Relaxed structures from a DFT study of Ta on Al's site in Al7BN8 (Cm)

They can include metastable forms and reference structures, such as a clean host or a free molecule. Learned potentials proposed many of the starting structures, and made any amorphous part.

A periodic cell (Al41B6N48Ta, charge +2), relaxed in r2SCAN:
96
Lattice="9.7657 0 0.0055 4.8829 -9.1373 0.0027 -0.0177 0 -10.5579" pbc="T T T"
N 12.883 -6.106 -10.532
N 8.018 -3.034 -10.538
Al 9.892 -3.045 -10.537
N 5.5 -7.643 -9.637
Ta 7.462 -7.621 -9.623
N 10.306 -7.59 -9.633
Al 12.235 -7.586 -9.638
Al 2.497 -4.607 -9.636
N 10.385 -4.581 -9.623
N 5.493 -4.55 -9.635
Al 7.365 -4.47 -9.609
Al 2.475 -1.568 -9.627
N 5.486 -1.561 -9.628
Al 7.37 -1.56 -9.631
N 10.372 -1.489 -9.629
Al 4.947 -4.579 -7.852
Al 4.919 -7.612 -7.802
Al 9.913 -7.609 -7.808
N 12.788 -7.508 -7.808
N 3.037 -4.703 -7.797
Al 9.84 -4.55 -7.846
N 7.923 -4.436 -7.793
N 7.912 -1.657 -7.795
Al 4.955 -1.518 -7.847
Al 9.822 -1.546 -7.846
N 3.027 -1.396 -7.789
N 7.963 -7.71 -7.732
N 5.544 -6.097 -6.997
N 10.6 -6.073 -7.002
B 12.222 -6.067 -6.974
Al 2.494 -3.065 -6.97
N 5.703 -3.049 -7.015
B 7.33 -3.03 -6.98
N 10.425 -3.044 -6.987
N 0.822 -0.011 -7.009
N 5.541 -0.007 -6.989
Al 7.381 -0.019 -6.972
Al 7.375 -6.031 -6.936
B 2.425 -0.111 -6.913
N 12.745 -6.096 -5.401
N 7.859 -3.044 -5.401
N 2.972 -0.028 -5.4
Al 4.875 -6.093 -5.271
N 3.139 -3.057 -5.257
Al 5.012 -3.05 -5.257
Al 9.759 -3.047 -5.272
Al 4.882 -0.011 -5.271
N 8.017 -0.003 -5.254
N 8.023 -6.091 -5.24
Al 9.899 -6.087 -5.245
Al 0.118 -0.009 -5.244
Al 12.254 -7.652 -4.373
N 5.497 -7.594 -4.361
Al 7.371 -7.588 -4.384
N 10.371 -7.643 -4.362
N 5.498 -4.598 -4.362
Al 7.374 -4.592 -4.374
Al 2.494 -4.542 -4.37
N 10.38 -4.541 -4.354
Al 2.487 -1.585 -4.365
N 5.496 -1.504 -4.36
Al 7.374 -1.492 -4.367
N 10.377 -1.553 -4.349
Al 4.947 -7.632 -2.593
Al 9.843 -7.601 -2.59
Al 9.845 -4.578 -2.586
Al 4.951 -4.547 -2.594
Al 4.961 -1.546 -2.591
Al 9.836 -1.52 -2.58
N 12.801 -7.752 -2.522
N 7.915 -7.485 -2.523
N 7.915 -4.707 -2.529
N 3.038 -4.447 -2.521
N 3.042 -1.666 -2.529
N 7.922 -1.395 -2.518
N 5.714 -6.091 -1.752
B 7.32 -6.068 -1.849
Al 2.491 -0.028 -1.774
N 5.708 -0.001 -1.76
B 7.341 -0.004 -1.757
N 5.543 -9.136 -1.709
N 10.432 -6.092 -1.723
Al 12.273 -6.099 -1.715
B 2.454 -3.066 -1.731
N 5.547 -3.049 -1.715
Al 7.383 -3.044 -1.703
N 10.591 -3.049 -1.732
N 12.726 -9.134 -0.104
N 7.909 -6.029 -0.125
N 2.991 -3.065 -0.12
Al 4.995 -6.052 -0.011
Al 9.839 -6.047 -0.009
Al 4.888 -3.05 -0.004
N 3.17 -0.07 -0.016
Al 5.112 -0.034 -0.004
Al 9.728 -0.041 -0.018

A periodic cell (Al41B6N48Ta), relaxed in r2SCAN:
96
Lattice="9.7657 0 0.0055 4.8829 -9.1373 0.0027 -0.0177 0 -10.5579" pbc="T T T"
Al 5.089 -0.027 -10.553
Al 9.746 -6.056 -10.536
N 12.883 -6.095 -10.526
Al 4.9 -3.056 -10.547
N 8.021 -3.07 -10.514
Al 9.891 -3.039 -10.528
N 5.464 -7.606 -9.616
N 10.333 -7.597 -9.632
Al 12.238 -7.58 -9.626
Ta 7.438 -7.546 -9.563
Al 2.493 -4.601 -9.63
N 5.522 -4.552 -9.63
Al 7.441 -4.608 -9.571
N 10.382 -4.574 -9.623
N 5.507 -1.56 -9.625
Al 7.386 -1.579 -9.62
Al 2.507 -1.524 -9.637
N 10.39 -1.48 -9.629
Al 4.979 -4.569 -7.851
Al 4.927 -7.604 -7.795
Al 9.826 -7.592 -7.824
N 12.794 -7.486 -7.789
N 3.051 -4.708 -7.793
Al 9.804 -4.557 -7.849
N 7.925 -1.603 -7.791
Al 4.954 -1.507 -7.846
Al 9.832 -1.541 -7.841
N 3.037 -1.448 -7.797
N 7.908 -4.282 -7.715
N 7.91 -7.912 -7.621
Al 7.446 -6.051 -7.088
N 10.42 -9.124 -6.986
Al 12.258 -9.128 -6.965
N 5.574 -6.09 -7.005
N 10.599 -6.075 -7
B 12.226 -6.076 -6.987
Al 2.501 -3.074 -6.973
N 5.698 -3.021 -7.001
B 7.35 -3.004 -6.974
N 10.43 -3.05 -6.983
N 0.806 -0.025 -6.996
B 2.449 -0.081 -6.943
N 12.764 -6.092 -5.397
N 7.868 -3.008 -5.372
N 2.976 -0.057 -5.365
Al 4.904 -6.087 -5.287
N 8.023 -6.085 -5.304
Al 9.893 -6.086 -5.253
Al 5.012 -3.036 -5.255
Al 9.763 -3.045 -5.267
Al 4.877 -0.004 -5.269
N 12.898 -9.133 -5.238
N 3.137 -3.057 -5.245
Al 0.122 -0.014 -5.244
N 5.503 -7.593 -4.372
Al 7.386 -7.59 -4.421
N 10.385 -7.634 -4.359
Al 12.264 -7.639 -4.365
N 5.503 -4.587 -4.371
Al 7.384 -4.588 -4.414
Al 2.503 -4.546 -4.366
N 10.391 -4.545 -4.352
Al 2.494 -1.581 -4.345
N 10.381 -1.554 -4.334
N 5.501 -1.495 -4.345
Al 7.381 -1.483 -4.344
Al 4.963 -7.624 -2.597
Al 9.843 -7.598 -2.586
N 7.925 -7.506 -2.581
N 7.922 -4.683 -2.585
Al 9.84 -4.58 -2.581
Al 4.962 -4.549 -2.598
Al 4.968 -1.541 -2.574
Al 9.848 -1.514 -2.562
N 12.815 -7.743 -2.518
N 3.046 -4.446 -2.518
N 3.048 -1.666 -2.506
N 7.935 -1.392 -2.497
N 10.611 -9.135 -1.751
N 5.694 -6.087 -1.771
B 7.344 -6.074 -1.822
N 5.559 -9.125 -1.701
N 10.43 -6.091 -1.705
Al 12.269 -6.095 -1.702
B 2.469 -3.056 -1.716
N 5.558 -3.051 -1.711
Al 7.4 -3.066 -1.69
N 10.599 -3.047 -1.724
Al 2.519 -0.002 -1.742
B 7.354 -0.004 -1.738
N 7.868 -6.03 -0.34
N 12.747 -9.135 -0.099
N 3.008 -3.059 -0.115
Al 5.001 -6.042 -0.01
N 3.23 -0.033 -0.01
Al 9.754 -0.012 0.002

A periodic cell (Al41B6N48Ta, charge -2), relaxed in r2SCAN:
96
Lattice="9.7657 0 0.0055 4.8829 -9.1373 0.0027 -0.0177 0 -10.5579" pbc="T T T"
Al 5.002 -0.042 -10.551
Al 5.034 -6.093 -10.499
N 12.895 -6.116 -10.52
Al 9.781 -6.035 -10.517
N 7.989 -3.122 -10.487
Al 9.862 -3.065 -10.514
Al 4.876 -3.045 -10.544
Al 0.006 -0.009 -10.549
Al 2.47 -1.518 -9.654
N 5.482 -7.657 -9.625
N 10.335 -7.628 -9.644
Al 12.248 -7.606 -9.627
Al 2.531 -4.607 -9.627
N 10.436 -4.561 -9.62
N 5.441 -4.522 -9.621
N 5.499 -1.555 -9.619
Al 7.379 -1.598 -9.618
N 10.358 -1.513 -9.626
Ta 7.654 -7.424 -9.49
Al 7.367 -4.712 -9.492
Al 9.741 -4.607 -7.879
Al 4.982 -7.581 -7.844
Al 9.828 -7.55 -7.815
N 12.806 -7.477 -7.781
N 3.052 -4.711 -7.775
Al 4.969 -4.561 -7.831
N 7.917 -1.566 -7.782
N 3.023 -1.472 -7.799
Al 4.937 -1.488 -7.845
Al 9.825 -1.546 -7.839
N 7.876 -4.196 -7.676
N 7.963 -7.964 -7.586
Al 7.392 -6.023 -7.205
N 10.427 -9.111 -6.978
Al 12.262 -9.101 -6.959
N 5.524 -6.072 -6.957
N 10.636 -6.069 -6.98
B 12.235 -6.076 -6.983
Al 2.477 -3.09 -6.977
N 10.406 -3.074 -6.991
N 5.674 -2.991 -6.982
B 7.336 -2.962 -6.96
N 0.809 -0.027 -6.988
B 2.452 -0.086 -6.942
N 8.008 -6.083 -5.353
N 12.76 -6.095 -5.359
N 7.855 -2.986 -5.35
Al 4.887 -6.088 -5.262
Al 9.877 -6.085 -5.263
Al 9.747 -3.051 -5.277
N 2.971 -0.075 -5.346
Al 4.869 0 -5.27
N 12.89 -9.128 -5.221
N 3.117 -3.066 -5.244
Al 4.993 -3.032 -5.245
Al 0.117 -0.008 -5.244
N 5.502 -7.594 -4.358
Al 7.386 -7.584 -4.443
N 10.375 -7.632 -4.352
Al 2.492 -4.553 -4.353
N 5.493 -4.581 -4.355
Al 7.375 -4.592 -4.44
N 10.38 -4.546 -4.35
Al 12.255 -7.637 -4.345
Al 2.476 -1.592 -4.343
N 10.363 -1.56 -4.337
N 5.489 -1.49 -4.336
Al 7.369 -1.478 -4.325
Al 4.97 -7.625 -2.578
Al 9.837 -7.6 -2.572
N 7.925 -7.517 -2.604
N 7.92 -4.68 -2.616
Al 4.966 -4.56 -2.574
Al 9.834 -4.592 -2.578
Al 4.951 -1.543 -2.567
Al 9.831 -1.526 -2.56
N 12.818 -7.751 -2.508
N 3.05 -4.456 -2.515
N 3.034 -1.686 -2.526
N 7.921 -1.409 -2.482
B 7.371 -6.079 -1.817
N 5.708 -6.091 -1.746
N 10.455 -6.094 -1.712
Al 12.287 -6.103 -1.688
B 2.463 -3.057 -1.702
Al 7.393 -3.093 -1.67
N 10.582 -3.057 -1.72
N 5.551 -3.05 -1.707
N 0.659 -0.007 -1.723
Al 2.498 -0.014 -1.738
N 5.717 -0.005 -1.74
B 7.351 -0.022 -1.7
N 7.965 -6.022 -0.402
N 2.998 -3.064 -0.131
N 3.157 -0.114 -0.057
N 7.875 -0.025 -0.111

A periodic cell (Al41B6N48Ta, charge -2, atomic moments summing to 1.2 μB), relaxed in r2SCAN:
96
Lattice="9.7657 0 0.0055 4.8829 -9.1373 0.0027 -0.0177 0 -10.5579" pbc="T T T"
Al 5.044 -0.045 -10.551
Al 4.877 -9.134 -10.541
Al 5.034 -6.107 -10.523
N 12.893 -6.106 -10.519
Al 9.719 -6.044 -10.517
Al 4.885 -3.063 -10.539
N 8.001 -3.078 -10.497
Al 9.87 -3.057 -10.517
N 5.478 -7.653 -9.641
N 10.331 -7.627 -9.634
Al 12.247 -7.595 -9.623
Al 7.404 -4.657 -9.554
Al 2.511 -4.61 -9.629
N 10.415 -4.569 -9.623
N 5.485 -4.549 -9.627
N 5.508 -1.568 -9.62
Al 7.385 -1.578 -9.619
Al 2.482 -1.519 -9.642
N 10.373 -1.506 -9.631
Ta 7.671 -7.488 -9.528
Al 4.993 -7.606 -7.863
Al 9.752 -4.611 -7.876
Al 9.791 -7.572 -7.808
N 12.811 -7.475 -7.779
N 3.056 -4.714 -7.783
Al 4.98 -4.577 -7.845
N 7.922 -1.582 -7.786
N 3.032 -1.465 -7.799
Al 4.941 -1.497 -7.846
Al 9.832 -1.547 -7.844
N 7.872 -4.238 -7.698
N 7.931 -7.922 -7.505
Al 7.428 -6.07 -7.147
N 10.428 -9.125 -6.979
Al 12.262 -9.106 -6.966
N 5.556 -6.091 -6.985
N 10.626 -6.08 -6.984
B 12.232 -6.087 -6.989
Al 2.483 -3.086 -6.982
N 10.408 -3.078 -6.994
N 5.677 -3.01 -6.992
B 7.336 -2.985 -6.975
N 0.802 -0.031 -6.982
B 2.442 -0.042 -6.91
N 12.766 -6.097 -5.368
N 7.855 -2.995 -5.366
Al 4.898 -6.096 -5.283
N 8.01 -6.073 -5.318
Al 9.879 -6.088 -5.258
Al 9.75 -3.058 -5.279
Al 4.992 -3.036 -5.254
N 2.968 -0.077 -5.315
Al 4.865 -0.003 -5.272
N 12.889 -9.13 -5.227
N 3.116 -3.067 -5.246
Al 0.114 -0.013 -5.242
N 5.503 -7.597 -4.362
Al 7.388 -7.581 -4.418
N 10.376 -7.636 -4.352
Al 2.495 -4.556 -4.356
N 5.488 -4.585 -4.366
Al 7.37 -4.584 -4.431
Al 12.256 -7.639 -4.349
N 10.386 -4.549 -4.348
Al 2.474 -1.598 -4.332
N 10.36 -1.567 -4.335
N 5.49 -1.497 -4.34
Al 7.369 -1.481 -4.335
Al 4.968 -7.628 -2.582
Al 9.834 -7.599 -2.57
N 7.925 -7.511 -2.579
N 7.916 -4.654 -2.619
Al 4.955 -4.557 -2.585
Al 9.83 -4.593 -2.574
Al 4.951 -1.544 -2.568
Al 9.833 -1.525 -2.558
N 12.816 -7.748 -2.511
N 3.042 -4.454 -2.513
N 3.034 -1.683 -2.513
N 7.921 -1.402 -2.492
N 5.687 -6.084 -1.764
B 7.342 -6.027 -1.793
N 10.438 -6.097 -1.7
Al 12.273 -6.102 -1.682
B 2.462 -3.058 -1.702
N 5.549 -3.052 -1.706
Al 7.394 -3.076 -1.674
N 10.585 -3.057 -1.718
N 0.662 -0.008 -1.715
Al 2.502 -0.006 -1.727
N 5.72 -0.007 -1.748
B 7.351 -0.015 -1.713
N 7.889 -5.921 -0.387
N 3.001 -3.068 -0.121
N 7.866 -0.014 -0.115
N 3.197 -0.1 -0.038

A periodic cell (Al41B6N48Ta, charge -4), relaxed in r2SCAN:
96
Lattice="9.7657 0 0.0055 4.8829 -9.1373 0.0027 -0.0177 0 -10.5579" pbc="T T T"
Al 4.873 -9.122 -10.55
Al 5.025 -6.085 -10.516
N 7.959 -3.131 -10.468
Al 4.86 -3.042 -10.547
Al 9.832 -3.043 -10.513
Al 4.968 -0.042 -10.545
N 10.324 -7.618 -9.66
Al 12.25 -7.597 -9.698
Al 2.527 -4.592 -9.697
N 5.49 -7.639 -9.624
N 5.442 -4.519 -9.619
N 10.427 -4.547 -9.638
N 5.478 -1.55 -9.604
Al 7.359 -1.607 -9.592
Al 2.449 -1.483 -9.627
N 10.336 -1.494 -9.614
Ta 7.649 -7.383 -9.489
Al 7.364 -4.721 -9.483
N 12.802 -7.483 -7.863
N 3.043 -4.685 -7.856
Al 9.733 -4.597 -7.893
Al 4.974 -7.558 -7.847
Al 9.822 -7.541 -7.829
Al 4.957 -4.563 -7.83
N 7.907 -1.55 -7.754
N 3.013 -1.459 -7.773
Al 4.928 -1.482 -7.828
Al 9.816 -1.536 -7.826
N 7.868 -4.182 -7.669
N 7.958 -7.962 -7.597
Al 7.384 -6.019 -7.203
B 12.236 -6.065 -7.052
N 10.423 -9.098 -6.981
N 10.612 -6.054 -7.026
Al 2.482 -3.109 -6.965
N 10.407 -3.069 -6.993
N 5.667 -2.985 -6.975
N 0.798 -0.016 -6.984
Al 12.26 -9.056 -6.944
N 5.519 -6.062 -6.929
B 7.346 -2.946 -6.947
B 2.459 -0.079 -6.937
N 12.721 -6.083 -5.58
N 8.016 -6.074 -5.362
Al 9.767 -9.118 -5.258
Al 9.901 -6.077 -5.276
Al 9.763 -3.055 -5.268
N 7.862 -2.963 -5.345
N 2.978 -0.078 -5.345
Al 4.989 -9.132 -5.232
N 12.882 -9.071 -5.199
Al 4.822 -6.078 -5.21
N 3.106 -3.104 -5.222
Al 4.979 -3.029 -5.237
N 5.521 -7.602 -4.363
Al 7.392 -7.575 -4.439
N 10.391 -7.616 -4.357
N 5.513 -4.555 -4.36
Al 7.381 -4.584 -4.435
N 10.399 -4.545 -4.355
Al 12.319 -7.488 -4.264
Al 2.556 -4.68 -4.271
Al 2.475 -1.606 -4.331
N 10.357 -1.553 -4.336
N 5.484 -1.482 -4.335
Al 7.368 -1.442 -4.31
Al 9.876 -7.604 -2.573
Al 4.862 -7.55 -2.602
N 7.951 -7.494 -2.605
N 7.945 -4.685 -2.616
Al 4.864 -4.618 -2.597
Al 9.871 -4.571 -2.579
Al 4.925 -1.559 -2.561
Al 9.807 -1.491 -2.553
N 3.015 -1.594 -2.517
N 7.902 -1.477 -2.471
N 12.746 -7.966 -2.402
N 2.982 -4.225 -2.407
Al 12.362 -6.093 -1.891
B 7.391 -6.073 -1.819
N 5.515 -9.094 -1.727
Al 7.354 -9.09 -1.73
N 5.752 -6.084 -1.728
N 10.488 -6.085 -1.736
N 5.524 -3.08 -1.713
Al 7.369 -3.131 -1.668
B 2.452 -2.977 -1.681
N 10.544 -3.001 -1.7
B 7.337 -0.079 -1.677
N 5.676 -0.047 -1.717
N 7.994 -6.019 -0.401
N 2.983 -2.995 -0.086
N 7.86 -0.073 -0.069
N 12.912 -6.103 -0.049
Al 9.832 -6.026 0.001
N 3.122 -0.074 -0.033

A periodic cell (Al41B6N48Ta, charge -4, atomic moments summing to 1.3 μB), relaxed in r2SCAN:
96
Lattice="9.7657 0 0.0055 4.8829 -9.1373 0.0027 -0.0177 0 -10.5579" pbc="T T T"
Al 4.858 -9.12 -10.545
Al 5.022 -6.101 -10.541
Al 4.87 -3.06 -10.544
N 7.975 -3.082 -10.477
Al 9.845 -3.033 -10.515
Al 5.013 -0.049 -10.546
N 10.319 -7.615 -9.66
Al 12.246 -7.585 -9.694
Al 2.508 -4.597 -9.697
N 5.466 -7.643 -9.634
N 10.405 -4.554 -9.643
N 5.484 -4.547 -9.628
N 5.486 -1.567 -9.603
Al 7.365 -1.583 -9.59
Al 2.464 -1.491 -9.61
N 10.354 -1.489 -9.615
Ta 7.658 -7.452 -9.537
Al 7.403 -4.668 -9.544
Al 4.974 -7.59 -7.86
N 12.796 -7.483 -7.86
N 3.045 -4.683 -7.865
Al 9.743 -4.6 -7.89
Al 9.771 -7.565 -7.83
Al 4.964 -4.576 -7.846
N 7.908 -1.572 -7.757
Al 4.928 -1.491 -7.829
Al 9.818 -1.532 -7.829
N 3.019 -1.449 -7.766
N 7.865 -4.223 -7.687
N 7.915 -7.915 -7.499
Al 7.414 -6.064 -7.135
B 12.229 -6.077 -7.062
N 10.422 -9.109 -6.985
Al 12.26 -9.063 -6.951
N 5.54 -6.081 -6.964
N 10.593 -6.07 -7.032
Al 2.482 -3.105 -6.965
N 10.404 -3.07 -6.997
N 5.666 -3.003 -6.985
B 7.342 -2.968 -6.956
N 0.789 -0.021 -6.973
B 2.446 -0.04 -6.894
N 12.728 -6.086 -5.601
N 7.864 -2.973 -5.359
Al 9.767 -9.121 -5.258
N 8.022 -6.062 -5.317
Al 9.907 -6.078 -5.269
Al 9.769 -3.056 -5.267
N 2.979 -0.078 -5.31
Al 4.984 -9.135 -5.228
N 12.878 -9.07 -5.203
Al 4.831 -6.086 -5.237
N 3.107 -3.105 -5.221
Al 4.978 -3.032 -5.243
N 5.521 -7.6 -4.366
Al 7.394 -7.573 -4.411
N 10.396 -7.619 -4.357
N 5.507 -4.562 -4.371
Al 7.377 -4.573 -4.423
N 10.407 -4.545 -4.354
Al 12.324 -7.481 -4.266
Al 2.562 -4.692 -4.274
Al 2.475 -1.611 -4.322
N 10.357 -1.555 -4.331
N 5.487 -1.49 -4.337
Al 7.37 -1.445 -4.323
Al 4.864 -7.558 -2.605
Al 9.872 -7.601 -2.575
N 7.95 -7.486 -2.576
N 7.94 -4.658 -2.617
Al 4.859 -4.61 -2.606
Al 9.867 -4.57 -2.58
Al 4.929 -1.558 -2.562
Al 9.81 -1.492 -2.551
N 3.018 -1.593 -2.505
N 7.906 -1.469 -2.483
N 12.751 -7.962 -2.404
N 2.983 -4.22 -2.407
Al 12.351 -6.09 -1.895
B 7.367 -6.026 -1.801
N 5.52 -9.097 -1.718
Al 7.36 -9.087 -1.722
N 5.732 -6.078 -1.747
N 10.476 -6.085 -1.73
N 5.527 -3.08 -1.714
Al 7.372 -3.111 -1.671
B 2.457 -2.977 -1.68
N 10.55 -3.002 -1.7
B 7.339 -0.075 -1.692
N 5.682 -0.045 -1.727
N 7.937 -5.915 -0.394
N 12.905 -6.093 -0.053
N 2.989 -3.002 -0.077
N 7.85 -0.058 -0.074
Al 9.78 -6.033 -0.006
N 3.164 -0.074 -0.02

A periodic cell (Al41B6N48Ta, charge -3, atomic moments summing to 0.6 μB), relaxed in r2SCAN:
96
Lattice="9.7657 0 0.0055 4.8829 -9.1373 0.0027 -0.0177 0 -10.5579" pbc="T T T"
Al 4.99 -6.066 -10.549
Al 4.872 -3.054 -10.547
N 7.979 -3.091 -10.484
Al 9.849 -3.03 -10.52
Al 5.007 -0.045 -10.549
N 10.311 -7.608 -9.654
Al 12.235 -7.59 -9.696
Al 2.5 -4.591 -9.694
N 5.464 -7.622 -9.621
N 10.392 -4.555 -9.639
N 5.484 -4.541 -9.624
N 5.482 -1.56 -9.605
Al 7.362 -1.588 -9.591
Al 2.467 -1.498 -9.615
N 10.353 -1.482 -9.611
Ta 7.544 -7.451 -9.517
Al 7.407 -4.651 -9.525
N 12.785 -7.492 -7.866
N 3.038 -4.682 -7.863
Al 9.763 -4.57 -7.875
Al 4.935 -7.576 -7.825
Al 9.819 -7.565 -7.829
Al 4.958 -4.566 -7.841
N 7.907 -1.576 -7.756
Al 4.933 -1.494 -7.829
Al 9.815 -1.53 -7.825
N 3.017 -1.445 -7.766
N 7.881 -4.223 -7.682
N 7.931 -7.928 -7.59
B 12.227 -6.064 -7.063
Al 7.414 -6.025 -7.118
N 10.418 -9.107 -6.982
N 5.539 -6.073 -6.961
N 10.585 -6.06 -7.034
Al 2.487 -3.102 -6.959
N 10.412 -3.056 -6.987
N 5.673 -3 -6.984
N 0.796 -0.014 -6.985
Al 12.258 -9.075 -6.946
B 7.346 -2.968 -6.947
B 2.453 -0.079 -6.925
N 12.726 -6.085 -5.605
N 7.869 -2.978 -5.355
Al 9.773 -9.121 -5.252
N 8.029 -6.074 -5.318
Al 9.914 -6.077 -5.264
Al 9.772 -3.051 -5.258
N 2.982 -0.067 -5.348
Al 4.99 -9.135 -5.231
N 12.885 -9.075 -5.206
Al 4.828 -6.081 -5.224
N 3.117 -3.1 -5.221
Al 4.989 -3.032 -5.239
N 5.521 -7.601 -4.369
Al 7.391 -7.58 -4.415
N 10.398 -7.619 -4.356
N 5.515 -4.562 -4.368
Al 7.383 -4.579 -4.412
N 10.405 -4.544 -4.352
Al 12.328 -7.485 -4.271
Al 2.565 -4.687 -4.277
Al 2.483 -1.602 -4.331
N 5.489 -1.486 -4.336
N 10.365 -1.548 -4.331
Al 7.374 -1.448 -4.321
Al 4.86 -7.554 -2.611
Al 9.874 -7.604 -2.577
N 7.945 -7.488 -2.58
N 7.94 -4.686 -2.593
Al 4.862 -4.613 -2.61
Al 9.871 -4.567 -2.579
Al 4.932 -1.559 -2.562
Al 9.813 -1.49 -2.553
N 3.021 -1.595 -2.508
N 7.908 -1.467 -2.48
N 12.749 -7.96 -2.404
N 2.983 -4.226 -2.408
Al 12.352 -6.091 -1.902
B 7.371 -6.069 -1.815
N 5.522 -9.091 -1.719
Al 7.363 -9.095 -1.733
N 5.736 -6.084 -1.738
N 10.473 -6.085 -1.731
N 5.527 -3.083 -1.715
Al 7.371 -3.113 -1.679
B 2.455 -2.978 -1.684
N 10.553 -2.998 -1.702
B 7.338 -0.078 -1.691
N 5.682 -0.044 -1.723
N 7.942 -6.003 -0.363
N 2.989 -3.003 -0.08
N 7.854 -0.056 -0.068
Al 14.639 -9.132 0.007
N 12.895 -6.097 -0.047
Al 9.808 -6.036 -0.009
N 3.156 -0.065 -0.02

A periodic cell (Al41B6N48Ta, charge -1, atomic moments summing to 0.6 μB), relaxed in r2SCAN:
96
Lattice="9.7657 0 0.0055 4.8829 -9.1373 0.0027 -0.0177 0 -10.5579" pbc="T T T"
Al -0.009 -0.01 -10.552
Al 5.036 -0.042 -10.552
Al 5.004 -6.079 -10.53
N 12.884 -6.109 -10.52
Al 9.757 -6.045 -10.525
Al 4.888 -3.058 -10.543
N 8.005 -3.091 -10.5
Al 9.875 -3.052 -10.521
N 5.472 -7.638 -9.62
N 10.321 -7.617 -9.636
Al 12.236 -7.596 -9.627
Al 2.506 -4.607 -9.627
N 10.404 -4.569 -9.619
N 5.488 -4.545 -9.626
N 5.5 -1.562 -9.62
Al 7.38 -1.587 -9.618
Al 2.486 -1.522 -9.645
N 10.372 -1.501 -9.626
Ta 7.559 -7.481 -9.512
Al 7.411 -4.652 -9.539
Al 9.769 -4.582 -7.861
Al 4.95 -7.595 -7.825
Al 9.826 -7.57 -7.813
N 12.795 -7.483 -7.785
N 3.05 -4.711 -7.784
Al 4.973 -4.568 -7.842
N 7.918 -1.586 -7.785
N 3.027 -1.458 -7.794
Al 4.942 -1.5 -7.843
Al 9.826 -1.544 -7.839
N 7.886 -4.24 -7.693
N 7.935 -7.933 -7.587
Al 7.426 -6.036 -7.128
N 10.42 -9.12 -6.979
Al 12.257 -9.116 -6.96
N 5.552 -6.084 -6.982
N 10.616 -6.071 -6.987
B 12.229 -6.077 -6.986
Al 2.487 -3.083 -6.974
N 10.415 -3.063 -6.985
N 5.682 -3.009 -6.991
B 7.34 -2.985 -6.967
N 0.804 -0.026 -6.99
B 2.446 -0.085 -6.937
N 12.761 -6.095 -5.378
N 7.859 -2.999 -5.36
N 2.971 -0.068 -5.351
Al 4.896 -6.089 -5.276
N 8.016 -6.083 -5.319
Al 9.885 -6.086 -5.253
Al 9.753 -3.049 -5.269
Al 4.871 -0.005 -5.267
N 12.892 -9.131 -5.228
N 3.125 -3.063 -5.244
Al 5.001 -3.037 -5.249
Al 0.118 -0.012 -5.242
N 5.501 -7.594 -4.363
Al 7.384 -7.588 -4.425
N 10.379 -7.635 -4.353
Al 12.259 -7.64 -4.353
Al 2.497 -4.552 -4.358
N 5.496 -4.587 -4.361
Al 7.377 -4.589 -4.421
N 10.386 -4.546 -4.348
Al 2.482 -1.589 -4.341
N 10.369 -1.558 -4.333
N 5.494 -1.495 -4.339
Al 7.374 -1.482 -4.333
Al 4.964 -7.627 -2.585
Al 9.838 -7.602 -2.576
N 7.923 -7.512 -2.585
N 7.919 -4.682 -2.596
Al 4.961 -4.559 -2.584
Al 9.836 -4.588 -2.577
Al 4.956 -1.545 -2.569
Al 9.837 -1.522 -2.559
N 12.814 -7.748 -2.511
N 3.046 -4.454 -2.515
N 3.038 -1.68 -2.516
N 7.925 -1.402 -2.489
N 5.697 -6.091 -1.756
B 7.354 -6.076 -1.812
N 10.439 -6.095 -1.705
Al 12.275 -6.101 -1.693
B 2.465 -3.059 -1.706
N 5.552 -3.053 -1.708
Al 7.394 -3.079 -1.679
N 10.589 -3.054 -1.72
N 0.664 -0.001 -1.713
Al 2.504 -0.012 -1.736
N 5.72 -0.005 -1.744
B 7.351 -0.017 -1.714
N 7.913 -6.014 -0.365
N 3.002 -3.067 -0.12
N 7.867 -0.013 -0.106
N 3.186 -0.085 -0.038
